Relaxed structures from a DFT study of one Ar atom in amorphous SiOCN with 11% H (modelled as Si40O40N18C10H14)

They can include metastable forms, forms that only their symmetry keeps from distorting, and reference structures, such as a clean host or a free molecule. Many lattices were held, and may come from another functional. Learned potentials proposed many of the starting structures, and made any amorphous part.

A cell of the film (10 C, 14 H, 18 N, 40 O and 40 Si atoms), relaxed in r2SCAN+rVV10:
122
Lattice="11.6475 0.0188 0.1176 0.0186 11.5256 -0.0268 0.1177 -0.0266 11.4698" pbc="T T T"
O 2.368 11.366 0.005
O 0.139 4.125 0.332
H 6.228 3.096 0.38
Si 7.425 5.043 0.424
N 4.081 5.79 0.385
Si 5.233 7.088 0.611
C 9.302 5.108 0.744
O 11.591 6.923 0.736
O 7.439 9.303 0.727
Si 8.044 7.808 0.764
O 0.076 0.777 0.883
Si 10.335 3.565 0.944
Si 8.099 10.791 0.944
N 6.843 6.573 1.018
H 3.689 8.886 1.005
N 6.584 3.68 1.146
Si 11.222 10.791 1.267
C 4.411 8.379 1.651
Si 3.404 5.131 1.839
O 1.79 5.268 1.814
N 9.625 10.486 1.826
Si 0.709 6.494 2.038
H 5.125 9.149 1.952
O 7.184 0.066 2.059
O 3.999 3.648 2.143
N 9.049 7.662 2.129
O 0.678 10.245 2.179
Si 9.381 5.994 2.396
Si 5.579 3.347 2.533
H 11.331 2.217 2.749
C 10.587 3.022 2.768
N 1.682 7.768 2.809
Si 9.506 9.119 2.905
Si 3.441 7.678 3.05
O 5.644 1.815 3.082
H 9.66 2.564 3.148
O 3.851 6.09 3.066
O 8.286 5.171 3.281
C 10.965 5.998 3.273
Si 6.386 0.393 3.439
Si 0.831 9.171 3.361
O 5.351 10.667 3.661
O 5.92 4.357 3.767
N 10.868 8.787 3.897
O 8.254 9.322 3.929
Si 11.087 4.343 4.055
Si 7.033 5.39 4.283
O 6.686 6.992 4.29
H 1.797 4.001 4.362
Si 10.665 7.244 4.642
N 3.887 8.34 4.56
O 1.575 9.957 4.557
H 8.476 0.342 4.715
N 0.935 4.289 4.817
Si 7.707 8.14 4.923
Si 4.938 9.691 4.911
C 7.435 0.559 4.996
H 7.417 1.608 5.329
O 10.059 4.473 5.349
N 9.107 7.124 5.431
O 0.175 6.91 5.604
O 7.511 4.998 5.805
O 2.63 6.126 5.84
Si 1.102 5.6 5.926
C 6.563 9.236 5.929
Si 3.35 7.555 6.044
Si 2.233 10.177 6.001
N 3.917 10.583 5.991
Si 9.045 5.467 6.153
Si 7.066 11.04 6.486
O 4.732 7.217 6.789
O 1.379 11.374 6.753
N 2.335 8.671 6.916
O 5.77 0.216 7.33
Si 5.943 8.175 7.293
H 3.616 2.021 7.404
O 0.664 5.224 7.435
Si 4.541 10.728 7.602
O 8.184 11.071 7.657
N 9.533 5.252 7.785
H 2.247 3.043 7.885
O 6.86 7.061 8.107
Si 1.799 0.571 8.219
C 2.821 2.147 8.153
N 5.303 9.334 8.349
H 8.916 5.725 8.451
Si 11.064 4.987 8.556
Si 2.307 9.12 8.577
C 3.087 10.852 8.742
O 9.514 1.437 8.881
O 0.752 9.239 8.98
O 4.676 5.761 9.084
Si 8.862 11.46 9.073
O 9.986 10.293 9.179
N 11.557 3.491 9.326
Si 6.189 6.335 9.423
C 0.432 0.588 9.553
H 7.287 4.292 9.607
O 3.188 8.228 9.635
Si 10.76 2.016 9.752
O 11.051 6.035 9.814
Si 4.747 8.78 9.85
Si 11.467 10.379 9.787
Si 3.501 2.334 9.891
O 2.211 4.96 10.082
N 7.165 5.133 10.175
O 4.426 3.586 10.259
Si 3.836 5.101 10.309
O 4.453 1.097 10.368
Si 3.715 11.193 10.428
Si 1.118 3.805 10.472
N 5.755 7.612 10.491
H 6.915 11.241 10.59
C 7.935 0.067 10.754
H 7.846 1.145 10.942
N 2.068 2.425 10.893
O 4.744 10.05 10.881
O 9.23 7.521 10.997
Si 1.304 0.915 11.163
O 10.111 2.363 11.271
Si 10.425 6.396 11.263
O 11.442 9.959 11.346

A cell of the film with one added Ar (1 Ar, 10 C, 14 H, 18 N, 40 O and 40 Si atoms), relaxed in r2SCAN+rVV10:
123
Lattice="11.6475 0.0188 0.1176 0.0186 11.5256 -0.0268 0.1177 -0.0266 11.4698" pbc="T T T"
O 2.372 11.37 0.008
O 0.139 4.122 0.334
H 6.233 3.098 0.375
Si 7.428 5.045 0.419
N 4.08 5.795 0.381
Si 5.234 7.09 0.609
C 9.303 5.109 0.741
O 11.592 6.921 0.736
O 7.441 9.303 0.724
Si 8.045 7.808 0.76
O 0.078 0.776 0.886
Si 10.333 3.565 0.944
Si 8.1 10.792 0.944
N 6.843 6.573 1.016
H 3.69 8.888 1.005
N 6.592 3.679 1.141
Si 11.223 10.791 1.27
C 4.412 8.38 1.651
Si 3.407 5.133 1.836
O 1.792 5.265 1.813
N 9.625 10.486 1.827
Si 0.709 6.491 2.038
H 5.126 9.15 1.954
O 7.183 0.063 2.059
O 4.01 3.654 2.131
N 9.049 7.661 2.126
O 0.677 10.245 2.185
Si 9.381 5.994 2.393
Si 5.586 3.349 2.527
H 11.306 2.206 2.753
C 10.574 3.022 2.768
N 1.682 7.766 2.807
Si 9.504 9.117 2.903
Si 3.441 7.678 3.049
O 5.65 1.818 3.077
H 9.638 2.581 3.146
O 3.853 6.091 3.065
O 8.286 5.172 3.279
C 10.965 5.996 3.272
Si 6.387 0.394 3.438
Si 0.827 9.164 3.362
Ar 2.334 1.318 3.507
O 5.347 10.672 3.662
O 5.923 4.357 3.764
N 10.865 8.783 3.896
O 8.252 9.321 3.926
Si 11.084 4.34 4.055
Si 7.033 5.391 4.282
O 6.684 6.992 4.29
H 1.793 3.994 4.369
Si 10.662 7.242 4.642
N 3.885 8.34 4.561
O 1.565 9.937 4.569
H 8.477 0.343 4.714
N 0.931 4.291 4.818
Si 7.704 8.139 4.921
Si 4.935 9.693 4.911
C 7.436 0.559 4.996
H 7.416 1.608 5.329
O 10.056 4.473 5.35
N 9.105 7.124 5.432
O 0.173 6.911 5.604
O 7.509 4.997 5.804
O 2.628 6.126 5.839
Si 1.1 5.601 5.926
C 6.562 9.237 5.928
Si 3.35 7.554 6.045
Si 2.229 10.172 6.007
N 3.913 10.582 5.991
Si 9.042 5.466 6.154
Si 7.066 11.039 6.486
O 4.733 7.215 6.787
O 1.377 11.371 6.756
N 2.337 8.668 6.922
O 5.768 0.216 7.327
Si 5.942 8.175 7.291
H 3.614 2.02 7.402
O 0.663 5.224 7.435
Si 4.54 10.728 7.601
O 8.183 11.069 7.658
N 9.532 5.252 7.786
H 2.244 3.043 7.883
O 6.861 7.063 8.105
Si 1.798 0.571 8.22
C 2.82 2.148 8.152
N 5.301 9.335 8.347
H 8.917 5.727 8.451
Si 11.064 4.987 8.556
Si 2.309 9.12 8.582
C 3.087 10.853 8.743
O 9.516 1.436 8.88
O 0.754 9.238 8.984
O 4.675 5.765 9.083
Si 8.863 11.459 9.073
O 9.987 10.292 9.181
N 11.556 3.491 9.327
Si 6.189 6.337 9.422
C 0.432 0.588 9.555
H 7.29 4.296 9.602
O 3.19 8.231 9.641
Si 10.76 2.015 9.753
O 11.053 6.035 9.813
Si 11.468 10.379 9.79
Si 3.501 2.336 9.89
Si 4.75 8.784 9.85
O 2.209 4.962 10.082
N 7.166 5.135 10.171
O 4.425 3.589 10.255
Si 3.834 5.105 10.307
O 4.454 1.101 10.368
Si 3.717 11.196 10.429
Si 1.118 3.805 10.473
N 5.758 7.616 10.491
H 6.916 11.243 10.591
C 7.936 0.069 10.754
H 7.849 1.147 10.942
N 2.069 2.426 10.893
O 4.749 10.055 10.88
O 9.232 7.521 10.995
Si 1.306 0.917 11.166
O 10.11 2.361 11.27
Si 10.426 6.397 11.261
O 11.445 9.959 11.35

A cell of the film with one added Ar (1 Ar, 10 C, 14 H, 18 N, 40 O and 40 Si atoms), relaxed in r2SCAN+rVV10:
123
Lattice="11.6475 0.0188 0.1176 0.0186 11.5256 -0.0268 0.1177 -0.0266 11.4698" pbc="T T T"
O 2.374 11.37 0.012
O 0.142 4.13 0.328
H 6.229 3.097 0.378
Si 7.426 5.043 0.426
N 4.081 5.791 0.385
Si 5.235 7.087 0.614
C 9.303 5.112 0.742
O 11.59 6.929 0.731
O 7.438 9.304 0.726
Si 8.044 7.81 0.762
O 0.079 0.783 0.886
Si 10.337 3.572 0.942
Si 8.094 10.794 0.945
N 6.844 6.572 1.022
H 3.687 8.882 1.005
N 6.583 3.679 1.146
Si 11.22 10.8 1.274
C 4.411 8.378 1.653
Si 3.401 5.135 1.839
O 1.788 5.276 1.81
N 9.621 10.494 1.83
Si 0.708 6.503 2.035
H 5.123 9.15 1.953
O 7.171 0.064 2.056
O 3.995 3.652 2.143
N 9.051 7.667 2.126
O 0.674 10.259 2.191
Si 9.382 5.999 2.394
Si 5.574 3.347 2.531
H 11.321 2.22 2.753
C 10.584 3.032 2.764
N 1.68 7.777 2.807
Si 9.504 9.123 2.905
O 5.629 1.814 3.076
H 9.651 2.585 3.143
O 3.847 6.091 3.068
Si 3.439 7.679 3.052
O 8.287 5.175 3.279
C 10.966 6.006 3.27
Si 6.367 0.39 3.434
Si 0.829 9.177 3.366
O 5.337 10.66 3.656
O 5.922 4.356 3.765
N 10.866 8.792 3.899
O 8.25 9.323 3.927
Si 11.089 4.351 4.05
Si 7.034 5.391 4.28
O 6.686 6.993 4.29
H 1.8 4.012 4.354
Si 10.665 7.249 4.643
N 3.884 8.337 4.566
O 1.573 9.954 4.568
H 8.445 0.306 4.686
N 0.937 4.296 4.81
Si 7.706 8.141 4.923
Si 4.938 9.687 4.914
C 7.418 0.55 4.987
H 7.43 1.601 5.311
O 10.065 4.492 5.346
N 9.107 7.13 5.434
O 0.179 6.917 5.601
O 7.512 4.998 5.802
O 2.631 6.122 5.846
Ar 10.668 1.393 5.856
Si 1.101 5.603 5.924
C 6.564 9.235 5.931
Si 2.242 10.166 6.01
N 3.923 10.578 5.997
Si 3.354 7.549 6.05
Si 9.044 5.472 6.153
Si 7.064 11.039 6.486
O 4.74 7.211 6.789
O 1.396 11.357 6.77
N 2.343 8.664 6.927
O 5.774 0.214 7.34
Si 5.947 8.172 7.295
H 3.622 2.015 7.407
O 0.658 5.223 7.43
Si 4.546 10.725 7.609
O 8.192 11.075 7.65
N 9.53 5.248 7.785
H 2.25 3.038 7.886
O 6.866 7.061 8.11
Si 1.808 0.566 8.229
C 2.827 2.143 8.156
N 5.306 9.33 8.352
H 8.911 5.717 8.452
Si 11.062 4.986 8.554
Si 2.313 9.118 8.588
C 3.095 10.85 8.753
O 9.512 1.438 8.893
O 0.758 9.238 8.991
O 4.679 5.765 9.086
Si 8.863 11.458 9.072
O 9.99 10.294 9.18
N 11.558 3.491 9.325
Si 6.193 6.336 9.426
C 0.436 0.588 9.557
H 7.289 4.293 9.609
O 3.193 8.229 9.648
Si 10.762 2.016 9.756
O 11.05 6.035 9.811
Si 11.47 10.38 9.793
Si 3.506 2.335 9.894
Si 4.754 8.782 9.856
O 2.213 4.962 10.079
N 7.167 5.133 10.176
O 4.429 3.589 10.258
Si 3.838 5.104 10.309
O 4.458 1.101 10.377
Si 3.723 11.195 10.437
Si 1.121 3.807 10.47
N 5.762 7.613 10.496
H 6.912 11.236 10.588
C 7.93 0.065 10.751
H 7.839 1.144 10.935
N 2.071 2.428 10.894
O 4.755 10.053 10.888
O 9.228 7.523 10.994
Si 1.309 0.918 11.168
O 10.113 2.366 11.273
Si 10.424 6.399 11.259
O 11.442 9.964 11.354

A cell of the film with one added Ar (1 Ar, 10 C, 14 H, 18 N, 40 O and 40 Si atoms), relaxed in r2SCAN+rVV10:
123
Lattice="11.6475 0.0188 0.1176 0.0186 11.5256 -0.0268 0.1177 -0.0266 11.4698" pbc="T T T"
O 2.369 11.369 0.003
O 0.139 4.125 0.331
H 6.223 3.113 0.378
Si 7.427 5.052 0.437
N 4.081 5.79 0.389
Si 5.232 7.089 0.617
C 9.304 5.112 0.746
O 11.591 6.923 0.735
O 7.439 9.307 0.726
Si 8.043 7.813 0.766
O 0.075 0.78 0.88
Si 10.333 3.567 0.943
Si 8.097 10.797 0.942
N 6.841 6.58 1.031
H 3.684 8.887 1.005
N 6.584 3.685 1.151
Si 11.223 10.795 1.267
C 4.408 8.382 1.653
Si 3.404 5.129 1.842
O 1.79 5.267 1.815
N 9.625 10.491 1.823
Si 0.71 6.494 2.036
H 5.121 9.153 1.953
O 7.181 0.068 2.058
O 4 3.647 2.148
N 9.052 7.666 2.129
O 0.679 10.253 2.181
Si 9.386 5.999 2.394
Si 5.579 3.347 2.537
H 11.322 2.215 2.752
C 10.581 3.024 2.767
N 1.681 7.77 2.804
Si 9.506 9.124 2.902
Si 3.439 7.677 3.05
O 5.646 1.817 3.09
H 9.649 2.573 3.146
O 3.85 6.09 3.068
O 8.288 5.173 3.274
C 10.968 6 3.273
Si 6.386 0.391 3.441
Si 0.831 9.173 3.357
O 5.35 10.666 3.663
O 5.922 4.361 3.768
N 10.869 8.79 3.894
O 8.255 9.329 3.926
Si 11.084 4.344 4.054
Si 7.034 5.4 4.272
O 6.688 7.001 4.272
H 1.793 4.003 4.36
Si 10.668 7.249 4.64
N 3.885 8.336 4.561
O 1.573 9.952 4.558
H 8.478 0.323 4.71
N 0.931 4.286 4.818
Si 7.707 8.143 4.915
Si 4.935 9.687 4.911
C 7.44 0.547 4.996
H 7.431 1.595 5.329
O 10.057 4.477 5.349
N 9.11 7.133 5.427
O 0.176 6.912 5.602
O 7.513 5.021 5.793
O 2.628 6.12 5.838
Si 1.099 5.599 5.925
C 6.563 9.227 5.929
Si 3.35 7.548 6.044
Si 2.228 10.169 6.003
N 3.91 10.576 5.989
Si 9.046 5.478 6.149
Si 7.068 11.022 6.484
O 4.734 7.202 6.781
O 1.375 11.367 6.753
N 2.334 8.662 6.918
O 5.766 0.183 7.324
Si 5.942 8.161 7.291
H 3.609 2.014 7.398
O 0.661 5.226 7.435
Si 4.533 10.709 7.599
O 8.185 11.066 7.656
Ar 6.515 2.991 7.801
N 9.53 5.263 7.782
H 2.24 3.038 7.878
C 2.817 2.144 8.149
O 6.861 7.054 8.11
Si 1.795 0.566 8.217
N 5.291 9.316 8.345
H 8.922 5.753 8.443
Si 11.061 4.99 8.555
Si 2.301 9.113 8.579
C 3.082 10.845 8.741
O 9.514 1.437 8.879
O 0.745 9.235 8.977
O 4.68 5.757 9.092
Si 8.859 11.461 9.073
O 9.979 10.292 9.19
N 11.553 3.494 9.324
Si 6.192 6.334 9.432
C 0.429 0.586 9.551
H 7.356 4.33 9.617
O 3.179 8.223 9.642
Si 10.758 2.016 9.751
O 11.049 6.038 9.813
Si 11.464 10.377 9.789
Si 3.498 2.334 9.888
Si 4.741 8.774 9.851
O 2.209 4.963 10.082
N 7.18 5.153 10.193
O 4.418 3.585 10.272
Si 3.834 5.102 10.315
O 4.452 1.095 10.358
Si 3.713 11.192 10.423
Si 1.116 3.807 10.47
N 5.753 7.613 10.497
H 6.908 11.249 10.589
C 7.928 0.075 10.752
H 7.84 1.154 10.938
N 2.064 2.425 10.888
O 4.743 10.049 10.876
O 9.229 7.525 11
Si 1.303 0.916 11.16
O 10.108 2.365 11.268
Si 10.423 6.399 11.262
O 11.45 9.958 11.349

A cell of the film with one added Ar (1 Ar, 10 C, 14 H, 18 N, 40 O and 40 Si atoms), relaxed in r2SCAN+rVV10:
123
Lattice="11.6475 0.0188 0.1176 0.0186 11.5256 -0.0268 0.1177 -0.0266 11.4698" pbc="T T T"
O 2.365 11.366 0.014
O 0.142 4.124 0.333
H 6.244 3.092 0.358
Si 7.434 5.045 0.415
N 4.09 5.783 0.383
Si 5.24 7.085 0.611
C 9.31 5.113 0.734
O 11.6 6.926 0.728
O 7.443 9.305 0.727
Si 8.051 7.811 0.759
O 0.072 0.78 0.889
Si 10.336 3.568 0.943
N 6.85 6.572 1.016
H 3.669 8.855 0.992
Si 8.098 10.795 0.951
N 6.593 3.675 1.127
Si 11.222 10.795 1.277
C 4.406 8.375 1.645
Si 3.41 5.131 1.838
O 1.797 5.272 1.807
N 9.625 10.493 1.833
H 5.103 9.167 1.928
Si 0.717 6.499 2.032
O 7.181 0.063 2.068
O 4.007 3.649 2.138
N 9.058 7.668 2.124
O 0.681 10.259 2.191
Si 9.398 6.002 2.384
Si 5.589 3.35 2.516
H 11.318 2.213 2.751
C 10.583 3.026 2.767
N 1.686 7.774 2.805
Si 9.508 9.123 2.906
O 5.652 1.825 3.084
H 9.649 2.584 3.149
O 3.852 6.09 3.068
Si 3.444 7.678 3.051
O 8.309 5.177 3.27
C 10.977 6.003 3.267
Si 6.385 0.398 3.446
Si 0.834 9.174 3.363
O 5.944 4.379 3.726
O 5.345 10.675 3.668
N 10.872 8.79 3.896
O 8.258 9.328 3.93
Si 11.096 4.347 4.047
H 1.809 4.012 4.349
Si 7.054 5.401 4.262
O 6.697 7 4.282
Si 10.672 7.248 4.639
N 3.886 8.342 4.562
O 1.574 9.951 4.565
H 8.472 0.356 4.729
N 0.945 4.289 4.808
Si 7.711 8.147 4.924
Si 4.933 9.696 4.916
C 7.428 0.566 5.008
H 7.4 1.615 5.343
O 10.078 4.482 5.348
N 9.116 7.133 5.431
O 0.178 6.909 5.603
O 7.532 5.004 5.782
O 2.629 6.129 5.835
Si 1.105 5.597 5.921
C 6.562 9.239 5.931
Si 3.349 7.556 6.045
Si 2.225 10.17 6.012
N 3.909 10.581 5.998
Si 9.059 5.474 6.146
Ar 4.894 3.878 6.543
Si 7.059 11.041 6.495
O 4.733 7.216 6.786
O 1.361 11.355 6.767
N 2.332 8.663 6.924
O 5.761 0.214 7.338
Si 5.941 8.176 7.293
H 3.579 1.934 7.42
O 0.668 5.213 7.429
Si 4.532 10.725 7.61
O 8.177 11.066 7.667
N 9.537 5.253 7.78
H 2.243 3.011 7.862
O 6.86 7.062 8.104
Si 1.774 0.548 8.235
C 2.793 2.11 8.162
H 8.922 5.728 8.445
N 5.297 9.331 8.351
Si 11.068 4.983 8.552
Si 2.301 9.109 8.587
C 3.077 10.84 8.752
O 9.511 1.432 8.885
O 0.746 9.23 8.991
O 4.674 5.775 9.092
Si 8.857 11.456 9.083
O 9.975 10.284 9.198
N 11.555 3.487 9.328
Si 6.191 6.34 9.424
C 0.418 0.577 9.568
H 7.295 4.299 9.596
O 3.187 8.22 9.643
Si 10.756 2.012 9.757
O 11.06 6.035 9.806
Si 11.459 10.367 9.803
Si 3.491 2.324 9.887
Si 4.745 8.778 9.854
O 2.21 4.96 10.083
O 4.419 3.582 10.232
N 7.17 5.137 10.167
Si 3.835 5.099 10.307
O 4.447 1.092 10.369
Si 3.709 11.188 10.434
Si 1.118 3.803 10.473
N 5.763 7.618 10.494
H 6.909 11.253 10.602
C 7.93 0.074 10.763
H 7.849 1.153 10.95
N 2.065 2.423 10.897
O 4.742 10.048 10.886
O 9.236 7.524 10.992
Si 1.301 0.915 11.171
O 10.107 2.364 11.273
Si 10.433 6.399 11.254
O 11.446 9.949 11.363

A cell of the film with one added Ar (1 Ar, 10 C, 14 H, 18 N, 40 O and 40 Si atoms), relaxed in r2SCAN+rVV10:
123
Lattice="11.6475 0.0188 0.1176 0.0186 11.5256 -0.0268 0.1177 -0.0266 11.4698" pbc="T T T"
O 0.157 4.12 0.321
H 6.246 3.105 0.37
Si 7.444 5.048 0.429
N 4.098 5.788 0.381
Si 5.25 7.086 0.608
C 9.322 5.108 0.737
O 11.609 6.919 0.725
O 7.458 9.305 0.719
Si 8.061 7.809 0.758
O 0.096 0.776 0.872
Si 10.352 3.563 0.934
Si 8.116 10.794 0.934
N 6.858 6.577 1.024
H 3.699 8.881 0.996
N 6.602 3.68 1.142
Si 11.242 10.791 1.259
C 4.424 8.378 1.643
Si 3.421 5.125 1.833
O 1.807 5.263 1.805
N 9.644 10.487 1.815
H 5.136 9.151 1.943
Si 0.727 6.491 2.027
O 7.201 0.066 2.05
O 4.016 3.643 2.138
N 9.07 7.662 2.12
O 0.698 10.249 2.173
Si 9.404 5.995 2.385
Si 5.596 3.343 2.527
H 11.335 2.208 2.746
C 10.598 3.02 2.758
N 1.699 7.766 2.796
Si 9.524 9.12 2.894
Si 3.457 7.673 3.041
O 5.662 1.812 3.08
H 9.664 2.574 3.136
O 3.867 6.086 3.059
O 8.305 5.169 3.265
C 10.985 5.996 3.264
Si 0.849 9.168 3.349
Si 6.404 0.387 3.432
O 5.369 10.661 3.654
O 5.939 4.355 3.759
N 10.887 8.787 3.886
O 8.273 9.325 3.918
Si 11.102 4.34 4.045
Si 7.051 5.394 4.263
O 6.706 6.996 4.265
H 1.812 3.997 4.352
Si 10.686 7.245 4.631
N 3.903 8.332 4.552
O 1.591 9.947 4.55
H 8.497 0.341 4.706
N 0.949 4.284 4.807
Si 7.725 8.138 4.907
Si 4.953 9.683 4.902
C 7.454 0.547 4.989
H 7.428 1.595 5.324
O 10.075 4.471 5.34
N 9.128 7.128 5.418
O 0.194 6.908 5.593
O 7.53 5.015 5.785
O 2.646 6.115 5.83
Si 1.117 5.595 5.916
C 6.582 9.222 5.92
Si 3.369 7.543 6.035
Si 2.247 10.165 5.995
N 3.929 10.571 5.98
Si 9.064 5.472 6.139
Si 7.086 11.019 6.476
O 1.394 11.362 6.745
O 4.754 7.196 6.772
N 2.354 8.658 6.911
O 5.784 0.179 7.315
Si 5.96 8.156 7.282
H 3.628 2.011 7.389
O 0.678 5.22 7.425
Si 4.551 10.704 7.591
O 8.203 11.066 7.648
Ar 6.59 2.962 7.809
N 9.548 5.257 7.772
H 2.259 3.034 7.872
C 2.837 2.14 8.142
O 6.88 7.05 8.102
Si 1.815 0.562 8.209
N 5.309 9.311 8.336
H 8.939 5.745 8.433
Si 11.078 4.985 8.545
Si 2.32 9.109 8.572
C 3.101 10.841 8.733
O 9.536 1.431 8.87
O 0.764 9.23 8.969
O 4.698 5.754 9.083
Si 8.879 11.457 9.064
O 9.999 10.288 9.18
N 11.573 3.489 9.316
Si 6.211 6.331 9.424
C 0.449 0.582 9.544
H 7.361 4.321 9.614
O 3.198 8.219 9.635
Si 10.778 2.012 9.743
O 11.065 6.033 9.803
Si 4.759 8.77 9.843
Si 11.484 10.373 9.78
Si 3.519 2.331 9.88
O 2.228 4.96 10.073
N 7.196 5.148 10.185
O 4.438 3.583 10.263
Si 3.852 5.099 10.306
O 4.472 1.093 10.35
Si 3.734 11.189 10.415
Si 1.136 3.803 10.461
N 5.772 7.609 10.489
H 6.929 11.234 10.579
C 7.946 0.069 10.742
H 7.85 1.147 10.924
N 2.085 2.422 10.879
O 4.764 10.046 10.867
O 9.246 7.521 10.991
Si 1.324 0.913 11.153
O 10.127 2.361 11.26
Si 10.441 6.395 11.253
O 11.467 9.954 11.341
O 2.508 11.34 11.465

A cell of the film with one added Ar (1 Ar, 10 C, 14 H, 18 N, 40 O and 40 Si atoms), relaxed in r2SCAN+rVV10:
123
Lattice="11.6475 0.0188 0.1176 0.0186 11.5256 -0.0268 0.1177 -0.0266 11.4698" pbc="T T T"
O 2.357 11.381 0.02
O 0.124 4.139 0.332
H 6.212 3.106 0.386
Si 7.409 5.053 0.433
N 4.064 5.8 0.393
Si 5.218 7.096 0.622
C 9.285 5.122 0.749
O 11.572 6.938 0.74
O 7.422 9.314 0.733
Si 8.027 7.82 0.769
O 0.062 0.793 0.893
Si 10.32 3.581 0.947
N 6.827 6.582 1.029
H 3.67 8.891 1.013
Si 8.077 10.804 0.951
N 6.565 3.689 1.154
Si 11.203 10.809 1.281
C 4.394 8.387 1.661
Si 3.384 5.143 1.846
O 1.77 5.285 1.818
N 9.604 10.503 1.836
Si 0.69 6.511 2.043
H 5.106 9.159 1.961
O 7.154 0.074 2.063
O 3.978 3.661 2.15
N 9.034 7.676 2.133
O 0.657 10.269 2.199
Si 9.364 6.008 2.401
Si 5.556 3.357 2.538
H 11.3 2.228 2.758
C 10.565 3.042 2.768
N 1.663 7.786 2.815
Si 9.487 9.133 2.912
O 5.611 1.823 3.083
H 9.63 2.597 3.146
O 3.829 6.1 3.076
Si 3.421 7.688 3.06
O 8.269 5.185 3.286
C 10.948 6.015 3.278
Si 6.35 0.399 3.441
Si 0.812 9.186 3.374
O 5.32 10.668 3.663
O 5.904 4.366 3.772
N 10.848 8.803 3.907
O 8.233 9.332 3.934
Si 11.069 4.359 4.057
Si 7.016 5.4 4.288
O 6.668 7.002 4.298
H 1.781 4.019 4.361
Si 10.648 7.259 4.65
N 3.867 8.346 4.573
O 1.555 9.963 4.577
H 8.426 0.313 4.691
N 0.918 4.305 4.817
Si 7.689 8.15 4.93
Si 4.922 9.696 4.921
C 7.399 0.558 4.994
H 7.414 1.61 5.318
O 10.046 4.496 5.354
N 9.09 7.138 5.44
O 0.162 6.926 5.608
Ar 10.691 1.284 5.74
O 7.495 5.008 5.809
Si 1.084 5.612 5.93
O 2.615 6.13 5.852
C 6.547 9.244 5.939
Si 2.226 10.173 6.018
N 3.908 10.586 6.005
Si 3.338 7.557 6.058
Si 9.027 5.481 6.16
Si 7.047 11.049 6.494
O 4.724 7.219 6.796
O 1.383 11.363 6.781
N 2.328 8.671 6.935
O 5.757 0.224 7.348
Si 5.93 8.181 7.302
H 3.607 2.025 7.415
O 0.642 5.234 7.437
Si 4.53 10.734 7.617
O 8.175 11.083 7.657
N 9.513 5.262 7.792
H 2.235 3.047 7.893
O 6.849 7.07 8.118
Si 1.793 0.575 8.238
C 2.812 2.153 8.164
N 5.29 9.339 8.361
H 8.895 5.731 8.458
Si 11.045 4.997 8.561
Si 2.297 9.127 8.595
C 3.08 10.858 8.763
O 9.499 1.447 8.892
O 0.741 9.248 8.997
O 4.662 5.775 9.093
Si 8.848 11.469 9.078
O 9.974 10.304 9.188
N 11.543 3.501 9.329
Si 6.176 6.345 9.434
C 0.42 0.598 9.564
H 7.274 4.303 9.616
O 3.177 8.238 9.657
Si 10.746 2.026 9.76
O 11.033 6.045 9.819
Si 11.454 10.39 9.8
Si 3.49 2.344 9.902
Si 4.737 8.791 9.865
O 2.197 4.972 10.085
N 7.15 5.142 10.184
O 4.413 3.599 10.265
Si 3.821 5.113 10.316
O 4.442 1.11 10.386
Si 3.707 11.204 10.447
Si 1.104 3.816 10.475
N 5.745 7.622 10.504
H 6.898 11.245 10.593
C 7.916 0.076 10.757
H 7.823 1.155 10.942
N 2.054 2.438 10.901
O 4.739 10.062 10.897
O 9.21 7.533 11.001
Si 1.292 0.928 11.175
O 10.096 2.376 11.276
Si 10.407 6.409 11.267
O 11.426 9.974 11.361
